Relaxed structures from a DFT study of the Σ33 (441)[1-10] symmetric tilt grain boundary in CsCl-type NiAl

They can include metastable forms and reference structures, such as a clean host or a free molecule. Learned potentials proposed many of the starting structures, and made any amorphous part.

One form of the boundary (94 Al and 94 Ni atoms), relaxed in r2SCAN:
188
Lattice="8.0999 0 0 2.025 11.6327 0 0 0 23.9695" pbc="T T T"
Ni 4.168 7.522 0.137
Ni 8.211 7.529 0.18
Al 2.146 6.136 0.305
Al 6.207 6.117 0.336
Ni 4.204 4.678 0.518
Ni 8.201 4.722 0.601
Al 6.202 3.356 0.896
Al 2.15 3.442 0.992
Ni 8.24 2.046 1.119
Ni 4.153 2.078 1.15
Al 2.132 0.64 1.292
Al 6.175 0.641 1.295
Ni 2.095 10.808 1.518
Ni 6.19 10.825 1.537
Al 4.121 9.335 1.756
Al 8.181 9.227 1.956
Ni 2.214 7.834 2.085
Ni 6.135 7.799 2.071
Al 4.136 6.318 2.219
Al 8.433 6.355 2.403
Ni 6.359 5.088 2.551
Al 8.291 3.731 3.086
Al 4.114 3.759 3.132
Ni 6.162 2.396 3.246
Al 8.15 0.946 3.312
Al 4.113 0.969 3.329
Ni 2.12 2.342 3.286
Ni 4.098 11.229 3.365
Ni 8.136 11.214 3.381
Al 2.165 9.706 3.638
Al 5.893 9.668 3.618
Ni 2.32 5.434 3.856
Al 6.807 7.299 4.286
Ni 9.174 7.626 4.349
Ni 5.028 5.713 4.371
Al 3.543 7.568 4.409
Ni 7.955 5.269 4.963
Al 8.057 9.671 5.119
Ni 4.009 9.726 5.221
Ni 6.089 11.232 5.311
Ni 10.012 11.269 5.341
Al 1.972 0.897 5.378
Al 6.016 0.986 5.369
Ni 8.017 2.395 5.362
Ni 3.966 2.364 5.486
Al 1.892 3.721 5.579
Al 5.994 3.753 5.585
Ni 3.825 5.018 6.243
Al 1.807 6.368 6.281
Al 5.975 6.322 6.504
Ni 7.934 7.793 6.581
Ni 3.967 7.686 6.718
Al 2.034 9.234 6.728
Al 5.885 9.287 6.781
Ni 8.004 10.826 7.181
Ni 3.918 10.915 7.243
Al 3.941 0.62 7.415
Al 7.983 0.656 7.417
Ni 1.879 2.047 7.565
Ni 5.968 2.04 7.583
Al 7.978 3.453 7.655
Al 3.921 3.311 7.864
Ni 1.933 4.698 8.112
Ni 5.915 4.646 8.166
Al 3.927 6.092 8.429
Al 7.988 6.128 8.354
Ni 1.908 7.516 8.525
Ni 5.978 7.565 8.562
Al 3.934 8.982 8.799
Al 8.002 8.969 8.781
Ni 1.913 10.403 9.044
Ni 5.968 10.416 9.066
Al 1.908 0.222 9.399
Al 5.971 0.196 9.359
Ni 7.989 1.643 9.61
Ni 3.939 1.589 9.656
Al 1.913 2.996 9.889
Al 5.963 2.975 9.9
Ni 7.992 4.376 10.019
Ni 3.938 4.375 10.143
Al 1.9 5.811 10.345
Al 5.972 5.816 10.331
Ni 3.933 7.251 10.593
Ni 7.994 7.258 10.606
Al 1.909 8.625 10.795
Al 5.969 8.653 10.795
Ni 3.928 10.002 11.061
Ni 8.003 10.002 11.058
Al 5.962 11.398 11.337
Al 10.021 11.42 11.31
Ni 1.921 1.227 11.647
Ni 5.964 1.172 11.58
Al 3.936 2.646 11.889
Al 8.002 2.669 11.854
Ni 5.957 4.11 12.122
Ni 1.914 4.104 12.165
Al 3.918 5.515 12.321
Al 7.979 5.497 12.29
Ni 5.921 6.954 12.503
Ni 1.924 6.911 12.586
Al 3.923 8.277 12.881
Al 7.975 8.191 12.977
Ni 1.885 9.587 13.103
Ni 5.972 9.554 13.134
Al 3.95 10.992 13.28
Al 7.993 10.993 13.276
Ni 3.935 0.807 13.522
Ni 8.03 0.825 13.503
Al 6.004 2.297 13.741
Al 1.944 2.406 13.94
Ni 3.99 3.833 14.055
Ni 7.911 3.799 14.07
Al 5.989 5.314 14.203
Al 1.692 5.278 14.388
Ni 3.765 6.545 14.536
Al 1.834 7.902 15.071
Al 6.01 7.874 15.116
Ni 3.963 9.237 15.231
Ni 8.005 9.291 15.27
Al 1.975 10.687 15.296
Al 6.012 10.664 15.314
Ni 1.989 0.419 15.366
Ni 6.027 0.404 15.35
Al 7.96 1.927 15.623
Al 4.232 1.965 15.602
Ni 7.805 6.199 15.841
Ni 0.951 4.006 16.334
Al 3.318 4.334 16.271
Al 6.582 4.065 16.394
Ni 5.096 5.919 16.356
Ni 2.169 6.364 16.947
Al 2.068 1.961 17.104
Ni 6.116 1.907 17.206
Ni 0.113 0.364 17.326
Ni 4.035 0.4 17.296
Ni 2.108 9.238 17.346
Al 4.109 10.646 17.354
Al 8.153 10.736 17.363
Ni 6.159 9.269 17.47
Al 4.131 7.88 17.57
Al 8.233 7.911 17.563
Ni 6.3 6.615 18.228
Al 8.318 5.265 18.266
Al 4.15 5.311 18.489
Ni 2.191 3.84 18.566
Al 8.091 2.399 18.713
Ni 6.158 3.946 18.703
Al 4.24 2.345 18.766
Ni 6.207 0.718 19.227
Ni 2.121 0.806 19.166
Al 2.142 10.977 19.402
Al 6.184 11.013 19.4
Al 2.147 8.18 19.639
Ni 4.157 9.592 19.568
Ni 8.245 9.585 19.55
Al 6.204 8.322 19.849
Ni 8.192 6.935 20.096
Ni 4.21 6.987 20.151
Al 2.137 5.505 20.339
Al 6.198 5.541 20.414
Ni 4.147 4.067 20.546
Ni 8.217 4.117 20.51
Al 2.123 2.664 20.766
Al 6.191 2.65 20.784
Ni 8.212 1.23 21.029
Ni 4.157 1.217 21.05
Al 4.154 11.437 21.344
Al 8.216 11.41 21.383
Ni 2.136 9.99 21.595
Ni 6.186 10.043 21.641
Al 8.212 8.637 21.873
Al 4.162 8.658 21.884
Ni 2.133 7.257 22.004
Ni 6.187 7.257 22.128
Al 4.153 5.816 22.316
Al 8.225 5.822 22.329
Ni 2.131 4.374 22.591
Ni 6.192 4.382 22.578
Al 4.156 2.979 22.78
Al 8.216 3.007 22.78
Ni 2.122 1.63 23.043
Ni 6.197 1.63 23.046
Al 0.104 0.212 23.295
Al 4.163 0.235 23.321
Ni 8.204 10.406 23.632
Ni 4.161 10.461 23.565
Al 2.123 8.964 23.839
Al 6.189 8.987 23.873

One form of the boundary (48 Al and 48 Ni atoms), relaxed in r2SCAN:
96
Lattice="4.05 0 0 2.025 11.6327 0 0 0 24.6571" pbc="T T T"
Al 2.025 4.4 0.187
Ni 4.05 2.975 0.419
Al 2.025 1.624 0.64
Ni 4.05 0.299 0.912
Al 4.05 10.489 1.154
Ni 2.025 9.05 1.452
Al 4.05 7.616 1.686
Ni 2.025 6.106 1.986
Al 4.05 4.661 2.181
Ni 2.025 3.302 2.444
Al 4.05 2.017 2.82
Ni 2.025 0.666 2.918
Al 2.025 10.892 3.091
Ni 4.05 9.483 3.304
Ni 4.05 6.357 3.733
Al 2.025 7.882 3.73
Al 2.025 5.048 4.238
Ni 4.05 3.718 4.803
Al 2.025 2.339 4.959
Ni 4.05 0.949 5.077
Al 4.05 11.15 5.092
Ni 2.025 9.83 5.161
Ni 4.05 8.182 5.294
Al 4.05 5.938 6.04
Ni 2.025 4.27 6.623
Al 2.025 8.02 6.614
Ni 4.05 9.737 7.013
Al 4.05 2.419 7.144
Al 2.025 11.147 7.131
Ni 2.025 0.942 7.156
Al 4.05 4.838 8.25
Ni 2.025 6.328 8.276
Al 4.05 7.772 8.484
Ni 2.025 9.22 8.754
Al 4.05 10.827 9.053
Ni 4.05 0.723 9.208
Al 2.025 2.041 9.366
Ni 4.05 3.276 9.963
Al 2.025 4.702 10.108
Ni 4.05 6.087 10.303
Al 2.025 7.519 10.507
Ni 4.05 8.961 10.712
Al 2.025 10.395 10.937
Ni 2.025 0.174 11.237
Al 4.05 1.505 11.556
Ni 2.025 2.92 11.758
Al 4.05 4.389 12.111
Ni 2.025 5.82 12.323
Al 4.05 7.233 12.515
Ni 2.025 8.658 12.748
Al 4.05 10.009 12.968
Ni 2.025 11.334 13.24
Al 2.025 1.143 13.482
Ni 4.05 2.583 13.78
Al 2.025 4.017 14.015
Ni 4.05 5.527 14.314
Al 2.025 6.972 14.51
Ni 4.05 8.331 14.773
Al 2.025 9.616 15.149
Ni 4.05 10.966 15.247
Al 4.05 0.741 15.42
Ni 2.025 2.15 15.632
Al 4.05 3.75 16.059
Ni 2.025 5.276 16.062
Al 4.05 6.584 16.567
Ni 2.025 7.915 17.132
Al 4.05 9.294 17.287
Al 2.025 0.483 17.42
Ni 2.025 10.684 17.406
Ni 4.05 1.803 17.489
Ni 2.025 3.45 17.623
Al 2.025 5.694 18.368
Al 4.05 3.612 18.942
Ni 4.05 7.363 18.952
Ni 2.025 1.896 19.341
Al 4.05 0.485 19.459
Al 2.025 9.213 19.472
Ni 4.05 10.691 19.484
Ni 4.05 5.305 20.604
Al 2.025 6.794 20.578
Al 2.025 3.861 20.813
Ni 4.05 2.412 21.082
Al 2.025 0.805 21.382
Ni 2.025 10.91 21.537
Al 4.05 9.592 21.694
Ni 2.025 8.357 22.291
Al 4.05 6.931 22.437
Ni 2.025 5.546 22.632
Al 4.05 4.114 22.835
Ni 2.025 2.672 23.04
Al 4.05 1.238 23.266
Ni 4.05 11.459 23.565
Al 2.025 10.127 23.885
Ni 4.05 8.713 24.086
Al 2.025 7.243 24.44
Ni 4.05 5.812 24.652

One form of the boundary (46 Al and 46 Ni atoms), relaxed in r2SCAN:
92
Lattice="4.05 0 0 2.025 11.6327 0 0 0 23.4996" pbc="T T T"
Ni 2.103 0.15 0.217
Al 2.107 10.336 0.549
Ni 4.144 8.923 0.729
Al 2.139 7.52 0.913
Ni 4.147 6.055 1.074
Al 2.1 4.672 1.278
Ni 4.121 3.458 1.772
Al 2.087 2.046 1.869
Ni 4.108 0.713 2.072
Al 4.108 10.669 2.425
Al 4.264 7.643 2.836
Ni 2.238 6.215 2.938
Ni 2.257 8.97 3.043
Ni 2.09 3.805 3.759
Ni 2.058 0.996 3.997
Al 4.089 2.43 4.015
Al 2.056 11.186 4.06
Al 4.106 5.336 4.295
Ni 1.741 7.179 4.98
Al 3.831 8.48 5.231
Ni 1.879 9.691 5.777
Al 3.985 11.142 5.894
Ni 3.995 0.923 6.011
Al 1.977 2.355 6.048
Ni 3.989 3.722 6.272
Al 1.958 5.126 6.391
Ni 3.952 6.462 6.75
Al 1.926 7.861 7.246
Ni 3.952 9.359 7.526
Al 1.94 10.863 7.82
Ni 1.937 0.693 8.009
Al 3.968 2.037 8.176
Ni 1.944 3.418 8.334
Al 3.974 4.771 8.565
Ni 1.956 6.091 8.841
Al 3.967 7.535 9.118
Ni 1.94 9.008 9.383
Al 3.966 10.487 9.702
Ni 3.965 0.302 10.006
Al 1.941 1.671 10.237
Ni 3.966 3.043 10.445
Al 1.942 4.431 10.642
Ni 3.974 5.812 10.859
Al 1.946 7.255 11.087
Ni 3.971 8.667 11.305
Al 1.947 10.024 11.634
Ni 3.972 11.483 11.967
Al 3.968 1.296 12.299
Ni 1.931 2.71 12.479
Al 3.936 4.113 12.663
Ni 1.928 5.578 12.824
Al 3.975 6.961 13.028
Ni 1.954 8.174 13.522
Al 3.988 9.587 13.619
Ni 1.967 10.92 13.822
Al 1.967 0.964 14.174
Al 1.811 3.989 14.586
Ni 3.837 5.418 14.688
Ni 3.818 2.663 14.793
Ni 3.985 7.827 15.509
Ni 4.017 10.636 15.746
Al 4.019 0.447 15.809
Al 1.986 9.203 15.765
Al 1.969 6.297 16.045
Ni 4.334 4.453 16.73
Al 2.244 3.152 16.981
Ni 4.196 1.942 17.527
Al 2.09 0.491 17.644
Al 4.098 9.278 17.798
Ni 2.079 10.709 17.761
Ni 2.086 7.911 18.021
Al 4.117 6.507 18.141
Ni 2.123 5.17 18.5
Al 4.149 3.772 18.995
Ni 2.123 2.274 19.276
Al 4.135 0.769 19.57
Ni 4.138 10.94 19.759
Al 2.107 9.596 19.926
Ni 4.131 8.214 20.084
Al 2.101 6.861 20.315
Ni 4.119 5.541 20.591
Al 2.108 4.098 20.867
Ni 4.134 2.625 21.133
Al 2.109 1.146 21.452
Ni 2.11 11.331 21.756
Al 4.134 9.962 21.986
Ni 2.109 8.59 22.195
Al 4.133 7.202 22.392
Ni 2.101 5.821 22.609
Al 4.129 4.378 22.837
Ni 2.104 2.966 23.055
Al 4.128 1.608 23.383

One form of the boundary (48 Al and 48 Ni atoms), relaxed in r2SCAN:
96
Lattice="4.05 0 0 2.025 11.6327 0 0 0 24.5142" pbc="T T T"
Ni 5.062 10.034 0.083
Al 3.037 8.624 0.287
Ni 5.062 7.197 0.528
Al 3.037 5.837 0.825
Ni 1.012 4.468 1.119
Al 3.037 3.041 1.371
Ni 1.012 1.643 1.557
Al 3.037 0.199 1.758
Ni 3.037 10.314 2.085
Al 5.062 8.933 2.275
Ni 3.037 7.658 2.645
Al 5.062 6.281 2.824
Ni 3.037 4.92 3.037
Al 1.012 3.347 3.335
Ni 3.037 1.814 3.645
Al 1.012 0.439 3.732
Ni 5.062 10.628 3.854
Ni 5.062 8.108 4.705
Al 3.037 9.549 4.785
Al 3.037 6.697 4.907
Ni 1.012 5.3 4.971
Al 3.037 3.781 5.072
Ni 1.012 1.992 5.517
Al 3.037 0.438 5.677
Ni 3.037 2.464 6.916
Al 1.012 3.928 6.932
Ni 3.037 5.347 6.947
Al 5.062 6.815 6.954
Ni 3.037 8.281 6.977
Ni 3.037 11.153 7.037
Al 5.062 9.631 7.088
Al 3.037 0.529 8.251
Ni 1.012 2.022 8.387
Al 3.037 3.732 8.807
Ni 1.012 5.25 8.925
Al 3.037 6.636 9.012
Ni 5.062 8.045 9.209
Al 3.037 9.448 9.248
Ni 5.062 10.599 9.999
Al 1.012 0.414 10.144
Ni 3.037 1.811 10.306
Al 1.012 3.321 10.575
Ni 3.037 4.866 10.865
Al 5.062 6.235 11.082
Ni 3.037 7.612 11.273
Al 5.062 8.906 11.616
Ni 3.037 10.281 11.802
Al 3.037 0.149 12.13
Ni 1.012 1.599 12.34
Al 3.037 3.009 12.544
Ni 1.012 4.436 12.785
Al 3.037 5.796 13.082
Ni 5.062 7.165 13.376
Al 3.037 8.592 13.628
Ni 5.062 9.99 13.815
Al 3.037 11.434 14.015
Ni 3.037 1.318 14.342
Al 1.012 2.7 14.532
Ni 3.037 3.974 14.902
Al 1.012 5.352 15.081
Ni 3.037 6.712 15.294
Al 5.062 8.286 15.592
Ni 3.037 9.819 15.902
Al 5.062 11.194 15.989
Ni 1.012 1.005 16.111
Al 3.037 2.084 17.042
Ni 1.012 3.524 16.962
Al 3.037 4.935 17.164
Ni 5.062 6.333 17.229
Al 3.037 7.852 17.329
Ni 5.062 9.641 17.774
Al 3.037 11.195 17.935
Ni 3.037 3.351 19.235
Al 1.012 4.817 19.211
Ni 3.037 6.285 19.204
Al 5.062 7.705 19.19
Ni 3.037 9.169 19.173
Ni 3.037 0.48 19.294
Al 1.012 2.002 19.345
Al 3.037 11.104 20.508
Ni 5.062 9.611 20.644
Al 3.037 7.9 21.064
Ni 5.062 6.383 21.182
Al 3.037 4.997 21.269
Al 3.037 2.185 21.505
Ni 1.012 3.587 21.466
Ni 1.012 1.033 22.256
Al 5.062 11.219 22.401
Ni 3.037 9.822 22.563
Al 5.062 8.311 22.833
Ni 3.037 6.766 23.122
Al 1.012 5.397 23.339
Ni 3.037 4.021 23.53
Al 1.012 2.727 23.873
Ni 3.037 1.351 24.059
Al 3.037 11.483 24.387

One form of the boundary (96 Al and 96 Ni atoms), relaxed in r2SCAN:
192
Lattice="8.0999 0 0 -2.025 11.6327 0 0 0 24.3984" pbc="T T T"
Ni 4.228 7.527 0.123
Ni 0.171 7.555 0.168
Al 2.199 6.108 0.311
Al 6.261 6.104 0.34
Ni 4.191 4.641 0.6
Ni 0.169 4.679 0.619
Al 2.179 3.261 0.832
Al 6.232 3.323 0.933
Ni 0.148 1.912 1.069
Al 2.184 0.589 1.344
Ni 4.219 2.012 1.26
Al 6.212 0.574 1.368
Ni -1.856 10.816 1.535
Ni 2.158 10.834 1.575
Al 4.197 9.311 1.799
Al 0.151 9.281 1.899
Ni 6.256 7.783 2.147
Al 4.309 6.351 2.244
Ni 2.289 7.753 2.177
Al 0.295 6.472 2.34
Ni 2.214 4.952 2.444
Ni 6.423 5.09 2.592
Al 0.159 3.589 2.898
Al 4.225 3.771 3.227
Ni 2.172 2.344 3.311
Ni 6.177 2.341 3.283
Al 0.08 0.91 3.379
Al 4.143 0.95 3.462
Ni 4.117 11.134 3.505
Ni 0.085 11.2 3.477
Al 2.152 9.673 3.642
Al 6.1 9.692 3.622
Ni 4.27 8.076 3.913
Ni 0.645 5.304 4.415
Al 2.926 6.087 4.425
Ni 5.237 5.734 4.528
Al -1.04 7.23 4.491
Ni 1.308 7.767 4.727
Ni -0.069 2.544 5.269
Al -0.02 9.725 5.309
Al 4.011 9.797 5.444
Ni 6.054 11.201 5.448
Al 1.947 0.998 5.501
Al 6.062 1.013 5.494
Ni 1.983 11.249 5.471
Ni 3.946 2.365 5.703
Al 5.923 3.741 5.759
Al 1.888 3.742 5.899
Ni 3.85 5.028 6.439
Ni -0.392 5.152 6.444
Ni 3.707 7.663 6.489
Al 1.695 6.386 6.668
Al 5.797 6.538 6.714
Ni -0.215 7.856 6.848
Al 1.898 9.313 7.056
Al 5.967 9.364 7.11
Ni -0.125 10.885 7.38
Ni 3.929 10.965 7.422
Al 7.981 0.67 7.546
Al 3.908 0.639 7.601
Ni 1.884 2.014 7.822
Ni 5.917 2.025 7.789
Al -0.156 3.374 7.979
Al 3.9 3.336 8.075
Ni 1.892 4.7 8.338
Ni 5.898 4.711 8.319
Al -0.182 6.161 8.645
Al 3.871 6.192 8.578
Ni 1.856 7.597 8.785
Ni 5.943 7.637 8.848
Al 3.895 9.005 8.964
Al -0.136 9.038 9.059
Ni 1.896 10.446 9.305
Ni 5.907 10.471 9.292
Al 1.877 0.223 9.587
Al 5.923 0.262 9.603
Ni -0.15 1.647 9.783
Ni 3.895 1.622 9.871
Al 1.873 3.014 10.099
Al 5.925 3.023 10.1
Ni -0.145 4.399 10.319
Ni 3.908 4.419 10.317
Al 5.922 5.837 10.571
Al 1.868 5.856 10.565
Ni -0.152 7.296 10.848
Ni 3.917 7.296 10.762
Al 5.925 8.685 11.044
Al 1.877 8.686 11.053
Ni -0.163 10.066 11.318
Ni 3.908 10.078 11.264
Al 5.919 11.492 11.525
Al 1.872 11.432 11.576
Ni 1.886 1.224 11.823
Ni 5.896 1.25 11.842
Al -0.163 2.67 12.086
Al 3.889 2.686 12.124
Ni 1.847 4.106 12.322
Ni 5.904 4.077 12.367
Al -0.186 5.528 12.539
Al 3.875 5.525 12.51
Ni 1.884 6.992 12.8
Ni 5.906 6.953 12.818
Al 3.896 8.372 13.031
Al -0.157 8.31 13.132
Ni 5.927 9.721 13.268
Ni 1.856 9.621 13.459
Al 3.891 11.043 13.543
Al -0.137 11.059 13.567
Ni 7.931 0.817 13.735
Ni 3.917 0.799 13.774
Al 1.878 2.322 13.998
Al 5.924 2.352 14.099
Ni -0.181 3.85 14.346
Ni 3.786 3.88 14.376
Al 1.766 5.282 14.443
Al 5.78 5.161 14.539
Ni 3.861 6.681 14.643
Ni -0.348 6.543 14.792
Al 5.916 8.044 15.097
Al 1.85 7.861 15.426
Ni -0.102 9.291 15.482
Ni 3.902 9.288 15.51
Al 5.995 10.723 15.578
Ni 5.99 0.432 15.676
Ni 1.958 0.499 15.704
Al 1.932 10.683 15.661
Al -0.025 1.941 15.821
Al 3.923 1.959 15.841
Ni 1.805 3.557 16.112
Al 3.149 5.545 16.624
Ni 5.43 6.329 16.614
Al 7.115 4.403 16.69
Ni 0.838 5.898 16.727
Ni 4.767 3.866 16.926
Al 6.095 1.908 17.508
Ni 6.144 9.089 17.468
Ni 0.021 0.431 17.647
Al 2.064 1.836 17.644
Ni 4.092 0.383 17.671
Al 0.013 10.619 17.693
Al 4.128 10.635 17.7
Ni 2.129 9.268 17.902
Al 0.152 7.891 17.958
Al 4.187 7.891 18.098
Ni 6.467 6.481 18.643
Ni 2.225 6.605 18.638
Ni 2.368 3.97 18.688
Al 0.278 5.094 18.913
Al 4.38 5.247 18.867
Ni 6.29 3.777 19.048
Al 0.108 2.269 19.31
Al 4.177 2.32 19.255
Ni 2.146 0.667 19.622
Ni 6.2 0.747 19.579
Al -1.906 10.963 19.745
Al 2.167 10.994 19.8
Ni 0.158 9.607 19.989
Ni 4.191 9.618 20.021
Al 6.231 8.259 20.179
Al 2.175 8.296 20.274
Ni 0.177 6.922 20.518
Ni 4.183 6.932 20.537
Al 2.204 5.44 20.777
Al 6.257 5.472 20.844
Ni 0.132 3.996 21.047
Ni 4.219 4.036 20.984
Al 2.18 2.628 21.163
Al 6.211 2.594 21.258
Ni 0.168 1.162 21.492
Ni 4.179 1.187 21.504
Al 0.152 11.371 21.802
Al 4.198 11.41 21.787
Ni 6.225 9.986 21.983
Ni 2.18 10.011 22.07
Al 0.15 8.609 22.299
Al 4.202 8.619 22.298
Ni 2.167 7.214 22.516
Ni 6.22 7.234 22.518
Al 0.153 5.796 22.77
Al 4.207 5.776 22.764
Ni 2.158 4.337 22.961
Ni 6.227 4.337 23.048
Al 0.15 2.948 23.243
Al 4.198 2.946 23.252
Ni 2.167 1.554 23.463
Ni 6.238 1.567 23.517
Al 0.156 0.141 23.724
Al 4.203 0.201 23.775
Ni 0.179 10.383 24.041
Ni 4.189 10.409 24.023
Al 2.186 8.947 24.323
Al 6.238 8.963 24.286

The cleaved cell (46 Al and 46 Ni atoms), relaxed in r2SCAN:
92
Lattice="4.05 0 0 2.025 11.6327 0 0 0 36.4996" pbc="T T F"
Ni 1.923 7.136 6.934
Al 3.949 8.419 6.947
Ni 1.924 9.797 7.37
Al 3.949 11.188 7.401
Ni 3.949 0.908 7.836
Al 1.925 2.311 7.853
Ni 3.95 3.626 8.279
Al 1.925 5.099 8.277
Ni 3.949 6.478 8.595
Al 1.927 8.001 8.997
Ni 3.952 9.441 9.267
Al 1.927 10.833 9.499
Ni 1.926 0.608 9.751
Al 3.952 1.982 9.985
Ni 1.926 3.379 10.18
Al 3.953 4.78 10.394
Ni 1.929 6.159 10.609
Al 3.955 7.583 10.866
Ni 1.931 9.049 11.182
Al 3.957 10.477 11.466
Ni 3.957 0.254 11.748
Al 1.933 1.644 12.007
Ni 3.958 3.034 12.224
Al 1.933 4.447 12.426
Ni 3.968 5.851 12.626
Al 1.938 7.269 12.87
Ni 3.961 8.672 13.079
Al 1.94 10.02 13.425
Ni 3.967 11.463 13.744
Al 3.963 1.287 14.058
Ni 1.927 2.706 14.248
Al 3.933 4.118 14.428
Ni 1.927 5.587 14.611
Al 3.97 6.961 14.81
Ni 1.95 8.168 15.321
Al 3.983 9.58 15.402
Ni 1.962 10.918 15.6
Al 1.965 0.965 15.944
Al 1.808 3.983 16.353
Ni 3.837 5.408 16.467
Ni 3.817 2.657 16.56
Ni 3.986 7.822 17.287
Ni 4.018 10.637 17.521
Al 4.021 0.446 17.583
Al 1.989 9.202 17.553
Al 1.974 6.292 17.822
Ni 4.347 4.461 18.514
Al 2.258 3.163 18.749
Ni 4.208 1.956 19.283
Al 2.097 0.503 19.416
Ni 2.087 10.724 19.541
Al 4.104 9.283 19.573
Ni 2.094 7.906 19.806
Al 4.123 6.502 19.92
Ni 2.129 5.158 20.295
Al 4.155 3.768 20.784
Ni 2.13 2.294 21.041
Al 4.141 0.798 21.341
Ni 4.142 10.961 21.53
Al 2.111 9.601 21.69
Ni 4.134 8.208 21.832
Al 2.105 6.856 22.1
Ni 4.125 5.534 22.381
Al 2.114 4.099 22.672
Ni 4.14 2.644 22.938
Al 2.116 1.18 23.232
Ni 2.115 11.342 23.506
Al 4.139 9.956 23.728
Ni 2.113 8.581 23.948
Al 4.138 7.214 24.167
Ni 2.114 5.84 24.414
Al 4.138 4.425 24.645
Ni 2.112 3.013 24.909
Al 4.139 1.567 25.156
Ni 2.115 0.113 25.467
Al 2.115 10.329 25.736
Ni 4.14 8.938 26.002
Al 2.116 7.543 26.194
Ni 4.142 6.164 26.425
Al 2.116 4.757 26.646
Ni 4.14 3.352 26.881
Al 2.115 1.935 27.119
Ni 0.09 0.513 27.348
Al 4.14 10.666 27.794
Ni 2.115 9.251 27.933
Ni 2.115 6.447 28.33
Al 4.14 7.89 28.324
Ni 2.116 3.684 28.772
Al 4.14 5.104 28.756
Ni 2.115 0.953 29.237
Al 4.14 2.332 29.229
Al 2.115 11.186 29.566

The cleaved cell (46 Al and 46 Ni atoms), relaxed in r2SCAN:
92
Lattice="4.05 0 0 2.025 11.6327 0 0 0 36.4996" pbc="T T F"
Al 4.004 11.258 6.948
Al 1.979 2.395 7.243
Ni 4.003 1.031 7.258
Ni 4.003 3.735 7.696
Al 1.979 5.157 7.716
Ni 4.003 6.498 8.128
Al 1.98 7.966 8.165
Ni 4.005 9.343 8.563
Al 1.98 10.759 8.719
Ni 1.979 0.615 9.158
Al 4.005 2.002 9.38
Ni 1.979 3.39 9.607
Al 4.006 4.798 9.816
Ni 1.983 6.201 10.029
Al 4.009 7.605 10.246
Ni 1.983 9.027 10.478
Al 4.01 10.445 10.761
Ni 4.01 0.228 11.072
Al 1.985 1.632 11.388
Ni 4.009 3.046 11.603
Al 1.984 4.463 11.822
Ni 4.019 5.876 12.014
Al 1.991 7.294 12.253
Ni 4.014 8.688 12.429
Al 1.993 10.021 12.752
Ni 4.021 11.444 13.075
Al 4.017 1.277 13.405
Ni 1.979 2.7 13.619
Al 3.982 4.123 13.804
Ni 1.977 5.601 13.989
Al 4.024 6.977 14.187
Ni 2.005 8.167 14.713
Al 4.039 9.584 14.758
Ni 2.018 10.915 14.943
Al 2.023 0.945 15.285
Al 1.852 3.985 15.718
Ni 3.881 5.416 15.84
Ni 3.862 2.662 15.913
Ni 4.04 7.833 16.662
Al 4.081 0.448 16.93
Al 2.046 9.213 16.92
Ni 4.076 10.643 16.878
Al 2.021 6.313 17.174
Ni 4.433 4.465 17.875
Al 2.339 3.179 18.106
Ni 4.282 1.968 18.625
Al 2.164 0.515 18.763
Al 4.167 9.287 18.935
Ni 2.152 10.735 18.896
Ni 2.158 7.905 19.166
Al 4.186 6.504 19.281
Ni 2.194 5.156 19.678
Al 4.222 3.77 20.144
Ni 2.197 2.311 20.391
Al 0.157 0.815 20.682
Ni 4.209 10.972 20.869
Al 2.176 9.603 21.041
Ni 4.199 8.203 21.202
Al 2.17 6.853 21.469
Ni 4.188 5.527 21.745
Al 2.178 4.097 22.054
Ni 4.204 2.651 22.298
Al 2.18 1.197 22.576
Ni 2.179 11.368 22.832
Al 4.203 9.966 23.05
Ni 2.177 8.574 23.297
Al 4.202 7.197 23.536
Ni 2.179 5.824 23.81
Al 4.203 4.409 24.035
Ni 2.176 3.002 24.294
Al 4.203 1.578 24.531
Ni 2.179 0.145 24.787
Al 2.179 10.359 25.035
Ni 4.204 8.958 25.283
Al 2.181 7.534 25.576
Ni 4.208 6.128 25.827
Al 2.181 4.737 26.069
Ni 4.205 3.334 26.301
Al 2.18 1.911 26.514
Ni 0.156 0.513 26.748
Al 4.206 10.739 27.01
Ni 2.181 9.346 27.238
Al 4.206 7.932 27.481
Ni 2.18 6.432 27.857
Ni 2.181 3.578 28.188
Al 4.206 5.045 28.178
Al 4.206 2.244 28.618
Ni 2.181 0.83 28.659
Ni 4.206 9.715 29.141
Al 2.181 11.113 29.1
Ni 4.204 7.059 29.54
Al 2.18 8.339 29.551
